Relaxed structures: FeSn with Pt on 5 of 12 Fe sites

The cell and atoms relaxed within their starting symmetry. The learned potential PET-MAD chose the sites of any additives.

The crystal (Fe7Pt5Sn12), relaxed in r2SCAN:
{"group": "P-1", "cell": {"a": 7.06, "b": 7.111, "c": 10.501, "alpha": 105.17, "beta": 108.82, "gamma": 96.29}, "sites": [["Fe", "1h", 0.5, 0.5, 0.5], ["Fe", "2i", 0.0097, 0.2454, 0.7534], ["Fe", "2i", 0.239, 0.8743, 0.1354], ["Fe", "2i", 0.2534, 0.3699, 0.6273], ["Pt", "1b", 0, 0, 0.5], ["Pt", "1c", 0, 0.5, 0], ["Pt", "1d", 0.5, 0, 0], ["Pt", "2i", 0.4966, 0.7347, 0.7414], ["Sn", "2i", 0.1544, 0.6476, 0.4891], ["Sn", "2i", 0.1608, 0.1536, 0.0013], ["Sn", "2i", 0.2605, 0.1205, 0.3821], ["Sn", "2i", 0.3279, 0.5824, 0.9149], ["Sn", "2i", 0.33, 0.5994, 0.2597], ["Sn", "2i", 0.342, 0.0773, 0.75]]}
